Relaxed structures: F-43m GaP(100) on Pa-3 RuS2(100)

2 cells of GaP(100) on 1 of RuS2(100), with [001] along [010]; the film is strained by +3.4% and +3.4% in the plane and −3.1% along its normal. The learned potential PET-MAD placed the film on the substrate, for up to three pairs of terminations. DFT then relaxed up to 6 Å on each side of the interface, with the rest of the substrate held and the rest of the film rigid, and the same atoms of each slab alone.

The interface (14 Ga, 14 P, 16 Ru and 32 S atoms), relaxed in r2SCAN+rVV10:
76
Lattice="5.6178 0 0 0 5.6178 0 0 0 51.84" pbc="T T F"
S 4.988 0.564 6.537
S 3.441 3.375 6.541
Ru 5.586 2.696 7.238
Ru 2.845 5.503 7.24
S 2.179 2.099 7.743
S 0.631 4.908 7.745
S 4.995 2.156 9.308
S 3.435 4.965 9.312
Ru 2.824 2.804 9.952
Ru 5.607 5.613 9.951
S 2.17 0.631 10.592
S 0.641 3.44 10.591
S 4.989 0.629 12.135
S 3.438 3.438 12.135
Ru 2.809 0 12.764
Ru 0 2.809 12.764
S 2.18 2.18 13.392
S 0.629 4.989 13.392
S 4.989 2.18 14.944
S 3.438 4.989 14.944
Ru 0 0 15.572
Ru 2.809 2.809 15.572
S 2.18 0.629 16.201
S 0.629 3.438 16.201
S 4.989 0.629 17.753
S 3.438 3.438 17.753
Ru 2.809 0 18.381
Ru 0 2.809 18.381
S 2.18 2.18 19.01
S 0.629 4.989 19.01
S 4.989 2.18 20.561
S 3.438 4.989 20.561
Ru 0 0 21.19
Ru 2.809 2.809 21.19
S 2.18 0.629 21.819
S 0.629 3.438 21.819
S 4.989 0.638 23.369
S 3.445 3.437 23.363
Ru 2.821 0.001 23.984
Ru 5.617 2.809 24.003
S 2.186 2.181 24.636
S 0.632 4.981 24.634
S 3.463 4.981 26.132
S 4.989 2.195 26.229
Ru 2.764 2.771 26.826
Ru 0.063 5.594 26.831
S 2.262 0.628 27.413
S 0.613 3.425 27.434
Ga 4.162 5.045 28.79
P 2.952 3.239 29.249
P 0.299 0.736 29.335
Ga 1.44 4.624 30.561
Ga 4.298 1.909 30.662
P 2.879 0.434 31.923
P 0.088 3.275 31.982
Ga 1.501 1.851 33.267
Ga 4.29 4.688 33.273
P 0.088 0.459 34.589
P 2.897 3.268 34.589
Ga 4.301 1.864 35.905
Ga 1.492 4.673 35.905
P 2.897 0.459 37.221
P 0.088 3.268 37.221
Ga 1.492 1.864 38.537
Ga 4.301 4.673 38.537
P 0.088 0.459 39.853
P 2.897 3.268 39.853
Ga 4.304 1.864 41.168
Ga 1.494 4.675 41.169
P 2.898 0.464 42.479
P 0.087 3.271 42.477
Ga 1.488 1.864 43.822
Ga 4.3 4.674 43.825
P 5.559 0.605 45.232
P 3.032 3.13 45.229
Ga 1.48 4.671 45.334

The strained slab of F-43m GaP(100) alone (14 Ga and 14 P atoms), relaxed in r2SCAN+rVV10:
28
Lattice="5.6178 0 0 0 5.6178 0 0 0 30.24" pbc="T T F"
Ga 4.311 4.699 6.942
P 0.238 0.625 7.099
P 2.767 3.154 7.099
Ga 4.311 1.89 8.513
Ga 1.502 4.699 8.513
P 2.902 0.49 9.854
P 0.103 3.289 9.854
Ga 1.502 1.889 11.174
Ga 4.311 4.698 11.167
P 0.097 0.484 12.487
P 2.906 3.293 12.487
Ga 4.311 1.889 13.804
Ga 1.502 4.697 13.804
P 2.906 0.484 15.12
P 0.097 3.293 15.12
Ga 1.502 1.889 16.436
Ga 4.311 4.697 16.436
P 0.097 0.484 17.752
P 2.906 3.293 17.752
Ga 4.313 1.889 19.067
Ga 1.504 4.7 19.067
P 2.908 0.489 20.377
P 0.097 3.296 20.375
Ga 1.498 1.889 21.721
Ga 4.309 4.699 21.724
P 5.569 0.63 23.131
P 3.041 3.155 23.128
Ga 1.49 4.696 23.233

The interface (14 Ga, 14 P, 16 Ru and 32 S atoms), relaxed in r2SCAN+rVV10:
76
Lattice="5.6178 0 0 0 5.6178 0 0 0 53.76" pbc="T T F"
S 4.988 0.564 6.637
S 3.441 3.375 6.641
Ru 5.586 2.696 7.338
Ru 2.845 5.503 7.34
S 2.179 2.099 7.843
S 0.631 4.908 7.845
S 4.995 2.156 9.408
S 3.435 4.965 9.412
Ru 2.824 2.804 10.052
Ru 5.607 5.613 10.051
S 2.17 0.631 10.693
S 0.641 3.44 10.691
S 4.989 0.629 12.235
S 3.438 3.438 12.235
Ru 2.809 0 12.864
Ru 0 2.809 12.864
S 2.18 2.18 13.492
S 0.629 4.989 13.492
S 4.989 2.18 15.044
S 3.438 4.989 15.044
Ru 0 0 15.673
Ru 2.809 2.809 15.673
S 2.18 0.629 16.301
S 0.629 3.438 16.301
S 4.989 0.629 17.853
S 3.438 3.438 17.853
Ru 2.809 0 18.481
Ru 0 2.809 18.481
S 2.18 2.18 19.11
S 0.629 4.989 19.11
S 4.989 2.18 20.662
S 3.438 4.989 20.662
Ru 0 0 21.29
Ru 2.809 2.809 21.29
S 2.18 0.629 21.919
S 0.629 3.438 21.919
S 4.999 0.631 23.472
S 3.446 3.428 23.467
Ru 2.81 0.001 24.107
Ru 0.016 2.793 24.109
S 2.184 2.167 24.739
S 0.645 4.991 24.748
S 3.466 4.971 26.184
S 5.004 2.127 26.318
Ru 2.878 2.904 26.876
Ru 5.54 5.508 26.94
S 0.781 3.431 27.478
S 1.968 0.812 27.717
P 4.052 4.282 28.613
Ga 2.785 0.125 29.758
Ga 5.527 3.076 29.795
P 4.224 1.511 31.029
P 1.392 4.365 31.083
Ga 5.58 0.111 32.398
Ga 2.823 2.937 32.358
P 1.394 1.534 33.679
P 4.192 4.331 33.712
Ga 2.796 0.126 35.014
Ga 5.605 2.935 35.014
P 4.201 1.53 36.331
P 1.392 4.339 36.331
Ga 5.605 0.126 37.647
Ga 2.796 2.935 37.647
P 1.392 1.53 38.963
P 4.201 4.339 38.963
Ga 2.796 0.126 40.279
Ga 5.605 2.935 40.279
P 4.2 1.53 41.574
P 1.39 4.342 41.606
Ga 5.583 0.15 42.908
Ga 2.816 2.915 42.9
P 1.395 1.533 44.242
P 4.2 4.334 44.242
Ga 0.35 3.292 45.465
Ga 2.446 5.387 45.46
P 1.351 4.391 47.134

The strained slab of F-43m GaP(100) alone (14 Ga and 14 P atoms), relaxed in r2SCAN+rVV10:
28
Lattice="5.6178 0 0 0 5.6178 0 0 0 32" pbc="T T F"
P 4.202 4.322 6.508
Ga 5.262 3.31 8.169
Ga 3.191 5.381 8.17
P 4.228 1.534 9.393
P 1.415 4.347 9.392
Ga 0.024 0.143 10.734
Ga 2.805 2.924 10.73
P 4.223 4.341 12.045
P 1.415 1.534 12.058
Ga 2.818 0.128 13.367
Ga 0.009 2.937 13.367
P 4.223 1.533 14.683
P 1.414 4.341 14.683
Ga 0.009 0.128 16
Ga 2.818 2.937 16
P 1.414 1.533 17.316
P 4.223 4.341 17.316
Ga 2.818 0.128 18.632
Ga 0.009 2.937 18.632
P 4.222 1.533 19.926
P 1.412 4.344 19.959
Ga 5.606 0.153 21.261
Ga 2.839 2.917 21.253
P 1.417 1.535 22.595
P 4.223 4.337 22.595
Ga 0.372 3.294 23.817
Ga 2.469 5.39 23.813
P 1.373 4.394 25.487
